Relaxed structures from a DFT study of interstitial F in a stack of amorphous HfO2 between TiN(001) electrodes with 5.2 more O per nm²

They can include metastable forms and reference structures, such as a clean host or a free molecule. Learned potentials proposed many of the starting structures, and made any amorphous part.

A periodic cell (FHf53N65O118Ti65), relaxed in r2SCAN:
302
Lattice="10.79 0 0 0 10.79 0 0.7237 -0.3621 28.615" pbc="T T T"
Ti 10.12 3.163 0.031
N 9.697 5.234 0.05
Ti 2.507 8.208 0.028
N 2.151 10.255 0.008
N 3.927 1.944 0.094
N 5.565 4.415 0.133
N 3.023 6.106 0.068
N 7.234 6.913 0.092
N 0.556 7.746 0.13
N 4.8 8.606 0.144
N 8.894 9.41 0.072
N 6.377 0.299 0.171
N 10.504 1.128 0.198
N 8.012 2.756 0.201
N 1.389 3.575 0.171
N 3.483 4.017 2.147
N 9.287 7.335 2.139
N 2.64 8.18 2.134
N 4.305 10.661 2.148
Ti 6.428 0.319 2.201
N 8.46 0.694 2.181
Ti 10.494 1.069 2.21
N 1.82 1.523 2.156
Ti 3.941 1.951 2.199
N 5.972 2.356 2.203
Ti 8.001 2.761 2.2
N 10.113 3.185 2.177
Ti 1.423 3.579 2.227
Ti 5.561 4.4 2.199
N 7.636 4.843 2.164
Ti 9.702 5.277 2.215
N 0.982 5.673 2.164
Ti 3.043 6.087 2.192
N 5.143 6.51 2.158
Ti 7.255 6.916 2.206
Ti 0.519 7.779 2.189
Ti 4.762 8.599 2.179
N 6.82 9.003 2.16
Ti 8.912 9.417 2.174
N 0.153 9.832 2.2
Ti 2.17 10.257 2.179
N 6.392 0.289 4.311
Ti 8.474 0.709 4.325
N 10.541 1.116 4.321
Ti 1.818 1.527 4.29
N 3.899 1.944 4.309
Ti 5.98 2.35 4.334
N 8.048 2.77 4.32
Ti 10.119 3.189 4.293
N 1.407 3.606 4.325
Ti 3.48 4.02 4.285
N 5.557 4.427 4.304
Ti 7.643 4.84 4.3
N 9.706 5.269 4.311
Ti 0.981 5.676 4.291
N 3.064 6.091 4.292
Ti 5.142 6.511 4.298
N 7.221 6.925 4.29
Ti 9.288 7.344 4.292
N 0.574 7.756 4.31
Ti 2.662 8.17 4.297
N 4.727 8.587 4.286
Ti 6.802 9.008 4.301
N 8.882 9.421 4.288
Ti 0.172 9.838 4.323
N 2.24 10.248 4.291
Ti 4.304 10.659 4.27
Ti 6.367 0.322 6.403
N 8.475 0.717 6.438
Ti 10.56 1.142 6.415
Ti 3.889 1.936 6.439
Ti 8.071 2.767 6.428
N 10.134 3.194 6.44
Ti 1.419 3.596 6.422
N 3.483 4.009 6.445
Ti 5.55 4.381 6.402
N 7.641 4.833 6.435
Ti 9.725 5.275 6.441
N 0.989 5.679 6.448
Ti 3.046 6.059 6.4
N 5.138 6.498 6.424
Ti 7.249 6.894 6.383
Ti 0.564 7.758 6.441
Ti 4.705 8.61 6.367
Ti 8.919 9.442 6.405
N 0.206 9.848 6.436
Ti 2.273 10.279 6.417
N 4.319 10.664 6.399
N 1.831 1.54 6.457
N 5.976 2.352 6.469
N 9.292 7.355 6.459
N 2.653 8.171 6.458
N 6.794 9.015 6.452
N 9.051 9.539 8.332
N 3.053 6.062 8.446
N 7.2 6.831 8.368
N 6.377 0.276 8.534
N 10.589 1.144 8.513
N 3.873 1.948 8.49
N 8.056 2.77 8.483
N 1.432 3.606 8.538
N 5.584 4.396 8.491
N 9.674 5.285 8.472
N 0.563 7.784 8.521
N 4.734 8.602 8.53
Ti 6.682 9.077 8.521
N 2.281 10.265 8.491
Ti 5.166 6.441 8.57
Ti 2.723 8.165 8.62
Ti 7.686 4.83 8.68
Ti 0.981 5.683 8.747
Ti 0.229 9.861 8.659
Ti 8.532 0.733 8.817
Ti 1.813 1.558 8.85
Ti 5.987 2.334 8.771
Ti 10.137 3.196 8.865
Ti 3.463 4.001 8.862
Ti 9.081 7.537 8.852
Ti 4.272 -0.055 9.026
O 7.724 8.627 9.961
O 5.121 6.175 10.398
O 5.781 2.447 10.55
O 0.793 5.763 10.518
O 2.645 7.961 10.511
O 0.284 9.75 10.53
O 8.645 0.823 10.56
O 10.036 3.428 10.573
O 7.649 4.879 10.575
O 4.184 0.26 10.727
O 1.854 1.466 10.72
O 3.733 3.849 10.652
O 9.498 7.214 10.654
Hf 5.783 4.366 11.344
F 5.812 8.539 11.261
Hf 0.675 7.786 11.351
Hf 9.626 5.197 11.616
Hf 4.198 7.45 11.76
Hf 7.873 8.363 11.927
Hf 3.708 1.961 12.002
Hf 0.946 0.173 12.091
O 7.278 10.324 12.43
Hf 8.375 1.237 12.51
O 7.262 2.843 12.597
O 9.619 8.858 12.742
O 1.501 9.102 12.723
O 5.297 5.955 12.826
O 8.211 6.42 12.817
O 10.845 6.506 12.766
O 10.384 1.317 12.993
O 2.332 3.387 13.037
O 4.812 3.53 13.036
O 2.774 6.706 12.994
O 2.497 0.798 13.194
O 9.939 4.118 13.212
O 4.326 8.878 13.161
O 4.916 1.06 13.614
O 6.868 8.203 13.797
Hf 3.338 5.014 13.917
Hf 5.999 10.016 14.061
Hf 0.617 3.254 14.157
Hf 9.652 7.4 14.163
Hf 6.248 2.682 14.441
Hf 2.689 8.566 14.377
O 7.471 0.998 14.501
Hf 6.521 6.263 14.5
O 7.262 4.416 14.755
O 1.586 4.879 15.022
O 0.696 7.753 15.038
Hf 3.262 0.893 15.241
O 4.775 5.231 15.319
O 1.791 10.101 15.348
O 4.312 9.834 15.356
O 9.17 8.831 15.546
O 1.649 2.065 15.6
O 8.443 6.414 15.573
O 3.11 7.088 15.697
O 10.088 3.264 15.832
O 10.035 0.607 15.887
O 4.704 2.355 15.887
O 6.763 9.886 16.048
O 6.099 7.28 16.272
Hf 8.619 4.464 16.392
Hf 10.906 9.503 16.359
O 7.312 2.644 16.462
Hf 8.142 0.673 16.556
Hf 1.301 6.418 16.581
Hf 7.819 8.181 17.077
Hf 11.096 1.956 17.152
O 10.393 5.464 17.183
Hf 4.481 6.354 17.177
O 3.492 0.427 17.27
Hf 5.029 9.809 17.371
O 0.525 7.957 17.603
Hf 5.593 2.69 17.72
O 8.96 9.85 17.775
O 0.736 0.044 17.891
O 5.693 4.691 17.888
O 4.039 8.212 17.927
O 6.391 0.743 17.952
O 2.646 5.741 17.962
O 9.292 1.647 18.151
O 8.116 6.658 18.324
O 8.31 4.278 18.36
O 1.697 2.241 18.614
O 6.497 8.879 18.556
Hf 2.62 0.446 19.112
Hf 9.895 5.921 19.1
O 4.455 2.005 19.28
O 10.6 3.934 19.415
O 4.869 6.384 19.435
Hf 10.054 10.461 19.436
O 4.503 10.236 19.509
Hf 6.815 5.426 19.629
O 6.744 2.783 19.711
Hf 8.813 2.823 19.865
O 9.649 8.333 19.877
Hf 6.252 0.593 20.045
O 1.313 9.901 20.013
Hf 2.863 6.061 20.071
O 0.863 6.49 20.056
Hf 5.196 8.312 20.217
O 2.92 4.066 20.324
O 8.282 0.608 20.352
O 10.549 1.493 20.474
Hf 1.177 2.988 20.546
O 8.644 5.048 20.638
O 7.089 7.242 20.607
O 3.001 7.973 20.805
O 2.601 1.441 20.938
Hf 4.483 2.972 21.099
Hf 0.75 8.302 21.089
O 5.648 4.624 21.348
O 6.373 9.682 21.312
Hf 8.441 8.463 21.601
O 10.147 9.876 21.556
O 5.495 1.332 21.809
O 8.88 2.857 21.969
O 0.611 4.259 22.077
O 9.809 7.117 22.149
O 2.957 5.896 22.193
O 5.166 7.401 22.156
Hf 9.563 0.939 22.356
O 3.773 9.974 22.389
Hf 9.412 4.998 22.651
Hf 2.708 0.808 22.906
O 3.386 2.849 22.885
O 8.185 10.249 22.941
O 0.687 1.396 23.009
O 1.359 8.337 23.026
Hf 3.43 7.858 23.063
Hf 5.713 -0.293 23.227
Hf 5.825 5.621 23.155
O 7.695 5.932 23.222
Hf 1.958 4.788 23.542
O 6.298 3.7 24.155
O 10.898 5.744 24.192
O 4.186 0.937 24.411
O 6.829 1.017 24.363
O 9.251 3.898 24.408
O 3.868 4.621 24.442
O 6.652 9.09 24.416
O 9.409 1.202 24.505
O 1.799 -0.08 24.567
O 4.97 6.807 24.593
O 9.699 8.872 24.633
O 4.148 9.113 24.619
O 2.403 6.69 24.652
O 1.196 3.341 24.844
Hf 11.235 7.734 24.816
Hf 4.686 2.829 24.971
Hf 8.306 10.176 25.085
Hf 11.355 1.433 25.211
Hf 7.818 2.613 25.153
Hf 10.46 4.601 25.943
Hf 5.637 8.263 25.951
Hf 3.045 10.016 26.029
Hf 3.692 5.829 26.095
O 1.288 8.899 26.368
O 6.138 2.491 26.453
O 10.188 6.682 26.552
O 10.263 -0.118 26.701
O 2.304 1.087 26.715
O 8.072 1.06 26.717
O 4.026 3.795 26.729
O 8.453 4.192 26.709
O 1.696 5.263 26.73
O 7.546 8.847 26.714
O 10.658 2.689 26.8
O 5.725 6.269 26.791
O 3.631 7.871 26.789
O 5.021 10.164 26.768
Ti 11.396 9.61 28.009
Ti 6.718 1.946 28.115
Ti 9.147 0.454 28.187
Ti 10.033 6.909 28.365
Ti 2.496 1.187 28.55
Ti 8.311 4.442 28.493
Ti 7.582 8.647 28.534
Ti 4.213 3.611 28.554
Ti 1.703 5.268 28.557
Ti 5.926 6.153 28.586
Ti 5.105 10.336 28.611

A periodic cell (FHf53N65O118Ti65), relaxed in r2SCAN:
302
Lattice="10.79 0 0 0 10.79 0 0.7237 -0.3621 28.615" pbc="T T T"
Ti 10.113 3.136 0.036
N 9.693 5.208 0.048
Ti 2.516 8.189 0.04
N 2.136 10.227 0.002
Ti 4.375 10.679 0.002
N 3.922 1.919 0.099
N 5.56 4.387 0.137
N 3.024 6.08 0.064
N 7.23 6.88 0.097
N 0.546 7.717 0.133
N 4.786 8.581 0.134
N 8.887 9.38 0.072
N 6.369 0.271 0.169
N 10.495 1.096 0.196
N 8.004 2.728 0.203
N 1.382 3.547 0.176
N 3.475 3.987 2.146
N 9.278 7.301 2.148
N 2.632 8.147 2.134
N 6.814 8.969 2.14
Ti 6.419 0.278 2.201
N 8.449 0.66 2.172
Ti 10.483 1.044 2.213
N 1.81 1.492 2.158
Ti 3.928 1.922 2.213
N 5.962 2.322 2.208
Ti 7.994 2.716 2.198
N 10.1 3.15 2.177
Ti 1.411 3.549 2.227
Ti 5.555 4.378 2.203
N 7.627 4.81 2.173
Ti 9.693 5.235 2.221
N 0.972 5.641 2.161
Ti 3.037 6.052 2.195
N 5.14 6.478 2.154
Ti 7.242 6.894 2.196
Ti 0.514 7.745 2.186
Ti 4.75 8.557 2.172
Ti 8.898 9.389 2.163
N 0.141 9.799 2.201
Ti 2.167 10.228 2.186
N 4.295 10.631 2.155
N 6.381 0.25 4.32
Ti 8.454 0.663 4.314
N 10.519 1.075 4.327
Ti 1.794 1.483 4.292
N 3.889 1.911 4.304
Ti 5.981 2.321 4.335
N 8.033 2.728 4.333
Ti 10.085 3.148 4.292
N 1.391 3.566 4.323
Ti 3.481 3.978 4.288
N 5.548 4.392 4.309
Ti 7.626 4.798 4.315
N 9.691 5.227 4.308
Ti 0.964 5.645 4.292
N 3.058 6.054 4.285
Ti 5.144 6.476 4.299
N 7.213 6.886 4.297
Ti 9.273 7.302 4.312
N 0.563 7.717 4.295
Ti 2.65 8.144 4.281
N 4.721 8.553 4.293
Ti 6.792 8.973 4.258
N 8.871 9.382 4.291
Ti 0.154 9.795 4.325
N 2.223 10.212 4.277
Ti 4.305 10.621 4.289
Ti 6.411 0.222 6.441
Ti 10.513 1.103 6.432
N 1.802 1.504 6.449
Ti 3.869 1.962 6.381
Ti 1.386 3.554 6.408
N 3.469 3.98 6.45
Ti 5.568 4.372 6.403
N 7.626 4.796 6.447
Ti 9.693 5.187 6.41
N 0.968 5.632 6.441
Ti 3.035 6.004 6.377
N 5.146 6.459 6.432
Ti 7.227 6.942 6.419
Ti 0.562 7.703 6.393
N 2.647 8.124 6.426
Ti 4.776 8.535 6.41
N 6.804 8.971 6.357
Ti 8.846 9.408 6.448
N 0.189 9.8 6.415
Ti 2.225 10.236 6.353
N 8.454 0.657 6.456
N 5.958 2.316 6.46
Ti 8.036 2.687 6.479
N 10.103 3.145 6.455
N 9.288 7.302 6.454
N 4.297 10.635 6.462
N 9.127 9.386 8.338
N 3.011 6.023 8.428
N 4.679 8.475 8.442
N 2.231 10.24 8.439
N 6.379 0.323 8.48
N 10.539 1.074 8.532
N 3.834 1.936 8.493
N 8.011 2.726 8.508
N 5.586 4.364 8.515
N 9.656 5.241 8.467
Ti 5.227 6.429 8.546
N 7.232 6.823 8.454
N 0.59 7.726 8.504
Ti 4.091 -0.03 8.553
N 1.389 3.56 8.551
Ti 9.206 7.37 8.625
Ti 2.671 8.027 8.578
Ti 0.241 9.823 8.606
Ti 7.668 4.805 8.7
Ti 0.948 5.618 8.718
Ti 1.785 1.548 8.838
Ti 5.955 2.336 8.824
Ti 3.43 3.978 8.848
Ti 10.075 3.121 8.889
Ti 8.448 0.454 9.054
Ti 6.083 9.485 9.528
O 7.77 9.697 10.2
O 4.69 10.311 10.327
O 5 6.124 10.371
O 0.69 5.817 10.492
O 2.633 7.939 10.476
O 0.306 9.798 10.509
O 5.652 2.403 10.605
O 10.043 3.501 10.575
O 7.631 4.901 10.604
O 9.367 7.417 10.556
O 8.768 1.128 10.675
O 2.002 1.377 10.74
O 3.651 3.853 10.65
F 6.138 8.163 11.11
Hf 0.665 7.849 11.266
Hf 5.768 4.392 11.353
Hf 9.609 5.29 11.583
Hf 4.213 7.476 11.715
Hf 8.064 8.621 11.931
Hf 0.932 0.186 12.112
Hf 3.572 2.204 12.126
O 7.371 10.538 12.521
Hf 8.402 1.5 12.58
O 7.151 3.03 12.611
O 10.866 6.586 12.71
O 1.616 9.137 12.663
O 5.409 6.056 12.792
O 8.292 6.562 12.823
O 9.798 9.001 12.763
O 2.834 6.749 12.944
O 10.437 1.436 13.056
O 2.285 3.491 13.079
O 4.73 3.686 13.079
O 4.452 8.939 13.052
O 2.461 0.875 13.22
O 9.897 4.16 13.167
O 4.877 1.197 13.628
O 6.996 8.374 13.749
Hf 3.301 5.153 14.053
Hf 6.046 10.153 14.06
Hf 0.538 3.282 14.171
Hf 9.741 7.469 14.168
Hf 2.763 8.618 14.322
Hf 6.645 6.376 14.397
Hf 6.177 2.882 14.507
O 7.436 1.207 14.554
O 7.36 4.525 14.759
O 0.783 7.806 15.02
O 1.515 4.933 15.053
Hf 3.257 0.953 15.253
O 4.893 5.173 15.307
O 4.327 9.883 15.289
O 1.822 10.135 15.301
O 3.174 6.961 15.513
O 9.227 8.911 15.528
O 1.636 2.124 15.613
O 8.541 6.511 15.571
O 10.036 0.691 15.903
O 4.68 2.407 15.941
O 10.066 3.347 15.853
O 6.788 9.972 16.028
O 6.153 7.333 16.179
Hf 10.947 9.592 16.338
Hf 8.629 4.578 16.44
O 7.292 2.776 16.518
Hf 8.136 0.783 16.57
Hf 1.33 6.482 16.607
Hf 4.551 6.377 17.109
Hf 7.852 8.241 17.053
Hf 11.098 2.037 17.185
O 10.437 5.541 17.235
O 3.494 0.436 17.258
Hf 5.034 9.825 17.341
O 0.601 8.065 17.574
O 3.981 8.235 17.686
Hf 5.598 2.737 17.757
O 8.953 9.905 17.779
O 0.737 0.112 17.893
O 5.711 4.742 17.919
O 2.713 5.779 17.919
O 6.411 0.794 17.957
O 9.287 1.712 18.156
O 8.133 6.694 18.287
O 8.334 4.338 18.408
O 6.469 8.867 18.513
O 1.73 2.277 18.615
Hf 2.632 0.465 19.105
Hf 9.894 5.959 19.151
O 4.47 2.002 19.303
O 10.616 3.951 19.422
O 4.896 6.485 19.394
Hf 10.063 10.479 19.434
O 4.514 10.224 19.48
Hf 6.824 5.47 19.643
O 6.747 2.825 19.729
Hf 8.822 2.856 19.887
O 9.681 8.32 19.871
Hf 6.256 0.629 20.048
Hf 2.911 6.083 20.046
O 0.913 6.515 20.017
O 1.327 9.912 19.993
O 2.942 4.088 20.288
Hf 5.23 8.354 20.279
O 8.291 0.646 20.353
O 10.564 1.509 20.469
Hf 1.199 3.004 20.551
O 7.125 7.285 20.61
O 8.651 5.075 20.669
O 3.035 7.993 20.794
O 2.607 1.442 20.931
Hf 4.488 3.004 21.108
Hf 0.789 8.313 21.078
O 5.646 4.674 21.344
O 6.402 9.729 21.314
O 10.162 9.882 21.539
Hf 8.488 8.465 21.635
O 5.497 1.363 21.812
O 8.903 2.872 21.984
O 0.627 4.273 22.071
O 9.863 7.117 22.14
O 2.975 5.908 22.178
O 5.196 7.42 22.169
Hf 9.579 0.947 22.363
O 3.798 9.981 22.379
Hf 9.436 4.996 22.675
O 3.338 2.895 22.845
Hf 2.723 0.814 22.901
O 8.22 10.245 22.949
O 0.7 1.389 23.008
O 1.383 8.345 23.022
Hf 3.448 7.859 23.077
Hf 5.724 -0.267 23.242
Hf 5.851 5.624 23.183
O 7.721 5.961 23.229
Hf 1.995 4.772 23.53
O 6.335 3.711 24.161
O 10.916 5.729 24.193
O 4.218 0.979 24.364
O 6.855 1.028 24.359
O 9.271 3.892 24.416
O 3.913 4.621 24.439
O 6.651 9.11 24.422
O 9.43 1.196 24.512
O 1.83 -0.078 24.565
O 2.416 6.672 24.643
O 4.976 6.821 24.589
O 9.693 8.838 24.617
O 4.143 9.125 24.626
O 1.219 3.333 24.842
Hf 11.24 7.716 24.806
Hf 4.729 2.835 24.995
Hf 8.325 10.165 25.099
Hf 11.379 1.429 25.219
Hf 7.85 2.607 25.175
Hf 10.483 4.59 25.955
Hf 5.64 8.264 25.96
Hf 3.693 5.819 26.103
Hf 3.026 9.981 26.055
O 1.278 8.871 26.363
O 6.156 2.489 26.46
O 10.19 6.665 26.548
O 10.252 -0.153 26.698
O 8.072 1.035 26.719
O 2.299 1.061 26.72
O 4.021 3.777 26.731
O 8.463 4.176 26.712
O 1.702 5.25 26.732
O 7.548 8.827 26.713
O 10.662 2.671 26.797
O 5.726 6.251 26.783
O 3.628 7.854 26.786
O 5.008 10.157 26.771
Ti 11.39 9.577 28.021
Ti 6.721 1.917 28.131
Ti 9.146 0.42 28.192
Ti 10.031 6.88 28.36
Ti 8.307 4.419 28.497
Ti 7.569 8.623 28.546
Ti 2.485 1.152 28.562
Ti 4.209 3.575 28.558
Ti 1.703 5.247 28.567
Ti 5.91 6.117 28.581

A periodic cell (FHf53N65O118Ti65), relaxed in r2SCAN:
302
Lattice="10.79 0 0 0 10.79 0 0.7237 -0.3621 28.615" pbc="T T T"
Ti 10.092 3.139 0.044
N 2.108 10.219 0.022
Ti 4.346 10.675 0.022
N 3.898 1.917 0.121
N 9.683 5.216 0.081
N 3.009 6.079 0.103
N 7.214 6.889 0.126
Ti 2.495 8.167 0.053
N 8.865 9.379 0.117
N 6.354 0.262 0.198
N 10.474 1.097 0.224
N 7.992 2.733 0.22
N 1.367 3.549 0.19
N 5.55 4.41 0.173
N 0.525 7.718 0.164
N 4.769 8.58 0.165
Ti 6.4 0.282 2.228
N 8.428 0.663 2.213
Ti 10.458 1.04 2.23
N 1.785 1.492 2.18
Ti 3.916 1.924 2.216
N 5.947 2.326 2.206
Ti 7.979 2.726 2.229
N 10.085 3.155 2.195
Ti 1.392 3.548 2.245
N 3.458 3.988 2.165
Ti 5.541 4.386 2.218
N 7.613 4.819 2.192
Ti 9.677 5.25 2.245
N 0.957 5.646 2.185
Ti 3.023 6.057 2.216
N 5.121 6.487 2.183
Ti 7.222 6.896 2.234
N 9.259 7.307 2.193
Ti 0.493 7.752 2.213
N 2.608 8.153 2.158
Ti 4.728 8.567 2.2
N 6.789 8.976 2.198
Ti 8.875 9.391 2.227
N 0.116 9.802 2.242
Ti 2.127 10.224 2.205
N 4.272 10.632 2.167
N 6.358 0.259 4.341
Ti 1.789 1.495 4.309
N 3.866 1.913 4.325
Ti 5.946 2.317 4.348
N 8.017 2.74 4.345
Ti 10.093 3.151 4.315
N 1.379 3.572 4.34
Ti 3.456 3.978 4.297
N 5.532 4.396 4.324
Ti 7.615 4.807 4.336
N 9.68 5.231 4.323
Ti 0.955 5.642 4.312
N 3.041 6.061 4.305
Ti 5.122 6.479 4.33
N 7.194 6.892 4.316
N 0.544 7.728 4.329
Ti 2.635 8.151 4.316
N 4.697 8.561 4.301
N 8.845 9.389 4.348
N 2.204 10.219 4.306
Ti 4.271 10.64 4.287
Ti 8.43 0.684 4.36
N 10.503 1.084 4.351
Ti 9.261 7.309 4.363
Ti 6.762 8.982 4.359
Ti 0.12 9.811 4.385
Ti 3.863 1.912 6.449
Ti 1.4 3.557 6.429
Ti 5.526 4.353 6.417
Ti 9.706 5.205 6.408
Ti 3.032 6.018 6.396
N 5.118 6.467 6.443
Ti 7.204 6.875 6.409
Ti 0.569 7.729 6.441
Ti 4.661 8.588 6.381
Ti 8.832 9.439 6.418
Ti 2.222 10.259 6.417
N 4.277 10.639 6.418
Ti 6.324 0.291 6.461
N 8.432 0.672 6.498
Ti 10.505 1.109 6.47
N 1.795 1.509 6.473
N 5.941 2.324 6.484
Ti 8.029 2.716 6.455
N 10.102 3.157 6.463
N 3.46 3.975 6.457
N 7.612 4.809 6.476
N 0.971 5.642 6.463
N 9.272 7.314 6.494
N 2.625 8.144 6.459
N 6.755 8.977 6.507
N 10.928 9.812 6.514
N 3.038 6.023 8.447
N 6.316 0.279 8.532
N 10.55 1.101 8.527
N 3.845 1.928 8.504
N 8.017 2.727 8.516
N 1.417 3.576 8.549
N 5.566 4.364 8.506
N 9.674 5.238 8.479
Ti 5.142 6.423 8.546
N 7.203 6.915 8.487
N 0.592 7.743 8.533
N 4.698 8.565 8.519
Ti 6.627 8.959 8.529
N 2.253 10.25 8.513
Ti 9.283 7.215 8.608
Ti 2.699 8.126 8.597
N 8.933 9.373 8.609
Ti 0.276 9.859 8.648
Ti 7.629 4.812 8.689
Ti 1.018 5.628 8.729
Ti 5.941 2.313 8.797
Ti 8.446 0.724 8.935
Ti 1.794 1.548 8.856
Ti 10.1 3.189 8.879
Ti 3.452 3.973 8.868
Ti 4.238 -0.072 9.027
O 8.099 9.554 9.781
O 5.066 6.125 10.373
O 0.738 5.802 10.498
O 9.38 7.355 10.541
O 2.672 7.967 10.489
O 0.276 9.794 10.524
O 8.755 1.104 10.617
O 5.735 2.43 10.59
O 10.061 3.491 10.573
O 7.65 4.891 10.58
O 4.168 0.234 10.729
O 1.845 1.477 10.727
O 3.704 3.83 10.652
F 6.114 8.429 10.856
Hf 5.792 4.381 11.343
Hf 0.687 7.841 11.257
Hf 9.644 5.267 11.588
Hf 4.296 7.5 11.677
Hf 8.01 8.494 11.839
Hf 3.729 2 11.973
Hf 0.956 0.2 12.1
O 7.325 10.428 12.333
Hf 8.418 1.363 12.545
O 7.261 2.939 12.594
O 10.874 6.603 12.699
O 9.699 8.98 12.71
O 1.578 9.119 12.656
O 5.428 6.046 12.768
O 8.287 6.525 12.772
O 2.888 6.75 12.896
O 10.44 1.401 13.033
O 2.364 3.427 13.044
O 4.816 3.612 13.034
O 4.478 8.95 13.012
O 2.526 0.818 13.175
O 9.974 4.192 13.183
O 4.951 1.136 13.585
O 6.999 8.309 13.69
Hf 3.347 5.096 13.941
Hf 6.075 10.102 14.006
Hf 0.635 3.269 14.118
Hf 9.71 7.481 14.13
Hf 2.779 8.608 14.28
Hf 6.245 2.789 14.438
Hf 6.625 6.332 14.417
O 7.477 1.069 14.482
O 7.35 4.486 14.718
O 1.586 4.919 14.996
O 0.765 7.803 14.981
Hf 3.298 0.937 15.203
O 4.88 5.217 15.264
O 4.365 9.86 15.253
O 1.851 10.115 15.286
O 8.537 6.479 15.537
O 3.174 7.02 15.515
O 9.223 8.901 15.512
O 1.681 2.097 15.584
O 10.121 3.3 15.81
O 10.069 0.652 15.871
O 4.733 2.392 15.882
O 6.809 9.929 16.004
O 6.164 7.327 16.178
Hf 10.968 9.553 16.313
O 7.351 2.711 16.438
Hf 8.679 4.522 16.364
Hf 8.175 0.72 16.538
Hf 1.345 6.465 16.532
Hf 11.132 2 17.142
Hf 4.543 6.388 17.087
Hf 7.868 8.22 17.05
O 3.523 0.429 17.211
O 10.463 5.496 17.167
Hf 5.062 9.821 17.307
O 0.57 8.008 17.546
Hf 5.651 2.747 17.697
O 4.006 8.243 17.717
O 8.967 9.89 17.763
O 0.76 0.068 17.86
O 6.434 0.783 17.915
O 5.749 4.752 17.862
O 2.707 5.804 17.886
O 9.329 1.677 18.139
O 8.389 4.319 18.338
O 8.168 6.688 18.295
O 6.491 8.861 18.496
O 1.722 2.233 18.613
Hf 2.625 0.423 19.048
Hf 9.945 5.908 19.085
O 4.503 2.036 19.236
O 10.665 3.942 19.426
O 4.909 6.471 19.381
Hf 10.064 10.491 19.425
O 4.536 10.241 19.451
Hf 6.859 5.478 19.595
O 6.795 2.839 19.651
Hf 8.865 2.858 19.855
O 9.662 8.376 19.878
Hf 6.267 0.66 19.993
Hf 2.905 6.111 20.01
O 0.905 6.54 20.009
O 1.301 9.903 19.983
O 2.939 4.111 20.157
Hf 5.238 8.358 20.247
O 8.299 0.665 20.34
O 10.577 1.516 20.478
Hf 1.255 2.974 20.589
O 8.67 5.079 20.623
O 7.129 7.29 20.59
O 3.049 8.016 20.785
O 2.638 1.358 20.866
Hf 4.458 3.04 21.025
Hf 0.766 8.32 21.083
O 5.659 4.657 21.328
O 6.415 9.755 21.272
Hf 8.475 8.474 21.611
O 10.146 9.904 21.576
O 5.511 1.43 21.755
O 8.901 2.89 21.965
O 0.593 4.304 22.038
O 2.986 5.911 22.142
O 9.867 7.146 22.138
O 5.212 7.422 22.157
Hf 9.571 0.971 22.358
O 3.859 9.996 22.408
O 3.068 2.989 22.59
Hf 9.436 4.999 22.65
Hf 2.721 0.825 22.867
O 0.697 1.403 23.001
O 1.397 8.366 23.025
O 8.144 10.312 22.959
Hf 3.467 7.863 23.065
Hf 5.792 -0.167 23.165
Hf 5.862 5.618 23.158
O 7.726 5.984 23.192
Hf 2.013 4.733 23.465
O 4.231 1.135 24.232
O 6.409 3.769 24.235
O 10.898 5.742 24.183
O 6.824 1.124 24.399
O 9.294 3.893 24.409
O 3.942 4.528 24.409
O 6.58 9.193 24.446
O 9.438 1.19 24.527
O 1.86 -0.042 24.57
O 2.416 6.623 24.617
O 4.968 6.808 24.575
O 9.658 8.843 24.609
O 4.04 9.091 24.676
O 1.219 3.352 24.845
Hf 11.224 7.718 24.762
Hf 4.863 2.829 25.094
Hf 8.304 10.177 25.111
Hf 11.397 1.456 25.213
Hf 7.916 2.632 25.23
Hf 10.502 4.612 25.945
Hf 5.59 8.273 25.947
Hf 3.678 5.786 26.069
Hf 2.964 9.942 26.096
O 1.236 8.842 26.362
O 6.231 2.531 26.555
O 10.18 6.67 26.565
O 10.247 -0.182 26.733
O 8.081 0.999 26.739
O 2.274 1.057 26.741
O 8.49 4.213 26.727
O 7.516 8.816 26.723
O 10.647 2.677 26.8
O 4.035 3.785 26.758
O 1.698 5.251 26.752
O 5.698 6.257 26.794
O 3.599 7.813 26.812
O 4.956 10.15 26.786
Ti 11.36 9.569 28.04
Ti 9.137 0.405 28.217
Ti 6.734 1.912 28.223
Ti 10.014 6.884 28.368
Ti 8.301 4.435 28.514
Ti 7.547 8.625 28.542
Ti 2.468 1.16 28.576
Ti 4.193 3.586 28.597
Ti 1.686 5.244 28.588
Ti 5.897 6.127 28.588
